Relaxed structures from a DFT study of the aqueous cleavage of the Si-N bond of Si(OH)2-NH in the ring Si(OH)2NH(SiH2NH)3 (a cluster model of silicon nitride) by water (helped by H3PO4); 3 further explicit waters

They can include metastable forms and fragments. Learned potentials proposed many of the starting structures.

The reactants' complex (23 H, 4 N, 10 O, 1 P and 4 Si atoms, singlet), relaxed in B3LYP-D4 in a continuum of water:
42
pbc="F F F"
O -0.178 -2.998 -0.01
Si -0.599 -1.46 -0.245
O -1.615 -0.799 0.839
N -1.243 -1.267 -1.803
Si -2.375 -0.138 -2.477
N -1.478 1.265 -2.998
Si 0.13 1.142 -3.677
N 1.361 1.126 -2.46
Si 1.977 -0.192 -1.572
N 0.931 -0.475 -0.099
O 0.961 0.896 3.194
O -2.207 1.86 1.022
P -0.963 2.809 0.664
O -1.149 3.162 -0.889
O -1.106 4.086 1.42
O 0.315 2.014 0.85
O 1.182 -3.603 2.162
O -1.03 -0.937 3.364
O 2.428 -1.182 2.256
H 0.347 -3.274 0.802
H -1.419 -0.886 1.832
H -0.942 -1.991 -2.46
H -3.043 -0.814 -3.613
H -3.372 0.279 -1.471
H -2.052 1.991 -3.44
H 0.28 -0.125 -4.428
H 0.317 2.324 -4.543
H 1.598 2.046 -2.079
H 1.923 -1.434 -2.36
H 3.312 0.096 -1.018
H 1.525 -0.85 0.677
H 0.725 1.407 2.371
H 1.191 1.55 3.872
H -2.028 0.893 0.905
H -1.217 2.398 -1.52
H 0.658 0.492 0.249
H 1.833 -4.31 2.036
H 1.711 -2.778 2.293
H -1.763 -0.64 3.924
H -0.337 -0.233 3.435
H 3.387 -1.043 2.274
H 2.023 -0.405 2.717

The products' complex (23 H, 4 N, 10 O, 1 P and 4 Si atoms, singlet), relaxed in B3LYP-D4 in a continuum of water:
42
pbc="F F F"
O 0.406 2.428 2.716
Si 0.538 1.516 1.374
O -0.952 1.246 0.744
N 1.623 2.255 0.289
Si 2.484 1.602 -1.064
N 1.548 1.417 -2.528
Si 1.436 -0.083 -3.41
N 0.569 -1.271 -2.504
Si 1.136 -2.648 -1.694
N 0.804 -2.439 0.095
O -1.709 1.558 4.191
O -2.695 -0.183 2.093
P -2.18 -1.708 2.128
O -3.168 -2.514 2.895
O -1.831 -2.126 0.716
O -0.825 -1.653 2.996
O -2.332 -0.951 -1.729
O 1.059 -0.021 1.748
O -1.264 1.708 -1.827
H -0.356 2.199 3.312
H -1.117 1.453 -0.22
H 1.66 3.275 0.361
H 3.621 2.511 -1.326
H 2.929 0.235 -0.712
H 1.533 2.248 -3.127
H 0.741 0.236 -4.677
H 2.765 -0.679 -3.679
H -0.448 -1.117 -2.399
H 2.595 -2.786 -1.831
H 0.406 -3.893 -2.001
H 1.188 -1.565 0.497
H -2.368 2.238 4.399
H -2.172 0.931 3.598
H -0.236 -2.383 0.31
H 1.177 -3.215 0.658
H -2.123 0.391 1.503
H -2.114 0 -1.708
H -2.187 -1.282 -0.812
H -0.109 -1.108 2.59
H 1.9 -0.099 2.227
H -0.319 1.699 -2.114
H -1.615 2.577 -2.076

An intermediate (23 H, 4 N, 10 O, 1 P and 4 Si atoms, singlet), relaxed in B3LYP-D4 in a continuum of water:
42
pbc="F F F"
O -1.776 -1.686 -0.401
Si -0.162 -1.79 -0.109
O 0.542 -3.256 0.231
N 0.823 -0.373 -0.187
Si 2.502 -0.196 -0.523
N 2.703 1.144 -1.593
Si 1.601 1.486 -2.874
N 1.049 0.016 -3.616
Si -0.327 -0.912 -3.213
N 0.095 -2.211 -2.01
O 1.636 -1.018 3.249
O 0.654 1.497 3.571
P -0.608 1.735 2.799
O -0.181 2.172 1.329
O -1.431 2.979 3.404
O -1.615 0.608 2.744
O -3.351 0.188 0.785
O -0.478 -1.566 1.788
O -2.053 2.217 -0.508
H -2.37 -1.1 0.124
H 0.55 -3.532 1.159
H 0.459 0.415 0.357
H 2.935 -1.49 -1.113
H 3.337 0.072 0.674
H 3.542 1.72 -1.504
H 0.371 2.168 -2.404
H 2.299 2.338 -3.865
H 1.72 -0.434 -4.244
H -1.35 -0.049 -2.607
H -0.84 -1.649 -4.387
H 1.066 -2.512 -2.163
H 1.648 -1.459 4.112
H 1.344 -0.086 3.433
H -0.462 -3.053 -2.202
H -0.921 2.225 0.642
H -0.894 3.777 3.546
H -2.839 0.4 1.61
H -4.28 0.09 1.044
H 0.367 -1.476 2.333
H -1.013 -0.77 2.096
H -1.648 1.871 -1.32
H -2.647 1.498 -0.186

An intermediate (23 H, 4 N, 10 O, 1 P and 4 Si atoms, singlet), relaxed in B3LYP-D4 in a continuum of water:
42
pbc="F F F"
O 1.257 0.418 1.925
Si -0.495 0.639 2.085
O -0.414 1.384 3.58
N -0.842 -1.073 2.003
Si -0.228 -2.104 0.794
N -0.378 -1.316 -0.859
Si -2.012 -0.751 -1.454
N -3.124 -0.493 -0.183
Si -3.492 0.909 0.744
N -2.492 1.039 2.236
O 2.51 2.872 1.62
O 1.128 1.002 -1.324
P 2.635 0.872 -1.258
O 3.282 2.277 -0.856
O 2.982 -0.116 -0.046
O 3.346 0.389 -2.484
O -0.598 1.507 0.673
O 0.733 -3.06 -2.71
O 2.122 -1.27 -4.204
H 1.646 -0.089 2.654
H 0.48 1.485 3.937
H -1.759 -1.372 2.333
H 1.208 -2.412 0.894
H -1.053 -3.323 0.7
H 0.003 -2.006 -1.569
H -1.743 0.498 -2.182
H -2.479 -1.854 -2.312
H -3.661 -1.322 0.087
H -3.271 2.139 -0.03
H -4.892 0.787 1.204
H -2.891 0.483 3.002
H 2.057 2.016 1.818
H 1.811 3.542 1.663
H 0.276 -0.493 -0.954
H 2.993 2.594 0.052
H -2.544 2.007 2.579
H 0.154 1.452 0.033
H 2.344 0.021 0.713
H 0.083 -3.495 -3.283
H 1.225 -2.43 -3.301
H 1.535 -0.723 -4.748
H 2.558 -0.634 -3.573

An intermediate (23 H, 4 N, 10 O, 1 P and 4 Si atoms, singlet), relaxed in B3LYP-D4 in a continuum of water:
42
pbc="F F F"
O 0.61 2.811 -1.652
Si 0.617 1.517 -0.615
O 2.142 0.822 -1.071
N -0.245 0.025 -1.346
Si 0.835 -1.302 -2.001
N 1.797 -2 -0.785
Si 3.303 -1.506 -0.068
N 3.214 -0.481 1.319
Si 2.732 1.163 1.512
N 1.066 1.454 1.054
O -3.003 2.358 -1.798
O -2.302 0.692 1.713
P -1.837 -0.721 2.008
O -1.835 -1.44 0.572
O -0.29 -0.684 2.436
O -2.569 -1.52 3.028
O -1.077 2.126 -0.074
O -4.446 0.935 0.004
O -0.938 -3.927 0.493
H 1.366 2.901 -2.249
H 2.727 1.251 -1.709
H -0.895 -0.42 -0.665
H 1.537 -0.746 -3.167
H -0.149 -2.319 -2.439
H 1.417 -2.87 -0.407
H 3.913 -2.764 0.434
H 4.171 -0.931 -1.117
H 3.33 -0.981 2.202
H 3.656 2.097 0.831
H 2.786 1.441 2.971
H 0.515 2.007 1.711
H -0.873 0.357 -2.092
H -3.351 3.255 -1.918
H -1.548 1.591 0.65
H -1.493 -2.384 0.566
H 0.243 -0.036 1.907
H -3.656 1.893 -1.211
H -1.771 2.302 -0.792
H -5.168 1.393 0.46
H -3.732 0.834 0.682
H -0.662 -4.159 -0.408
H -0.137 -4.035 1.031

An intermediate (23 H, 4 N, 10 O, 1 P and 4 Si atoms, singlet), relaxed in B3LYP-D4 in a continuum of water:
42
pbc="F F F"
O 1.961 0.541 -0.994
Si 0.526 1.417 -0.403
O 0.911 2.703 -1.399
N -0.444 0.022 -1.23
Si 0.537 -1.038 -2.347
N 1.6 -2.092 -1.528
Si 3.034 -1.782 -0.604
N 2.764 -1.199 1.022
Si 2.645 0.462 1.53
N 1.068 1.151 1.24
O -2.685 2.693 -1.895
O -2.632 0.779 1.477
P -2.094 -0.501 2.202
O -1.651 -1.457 1.022
O -0.752 -0.116 2.947
O -3.078 -1.074 3.143
O -0.982 2.13 0.163
O -4.076 0.51 -0.978
O 0.41 -2.821 1.654
H 2.595 1.074 -1.492
H 0.328 3.473 -1.337
H -0.889 -0.561 -0.495
H 1.083 -0.154 -3.39
H -0.497 -1.906 -2.964
H 1.333 -3.076 -1.578
H 3.621 -3.134 -0.396
H 4.024 -0.978 -1.352
H 3.224 -1.784 1.725
H 3.738 1.296 0.974
H 2.811 0.442 3.008
H 0.768 1.868 1.904
H -1.251 0.419 -1.73
H -3.219 3.5 -1.849
H -1.917 1.359 0.948
H -0.857 -2.069 1.255
H -0.051 0.241 2.325
H -3.296 1.959 -1.638
H -1.569 2.468 -0.558
H -5.037 0.576 -0.872
H -3.718 0.512 -0.067
H 0.543 -3.623 1.125
H 1.17 -2.228 1.433
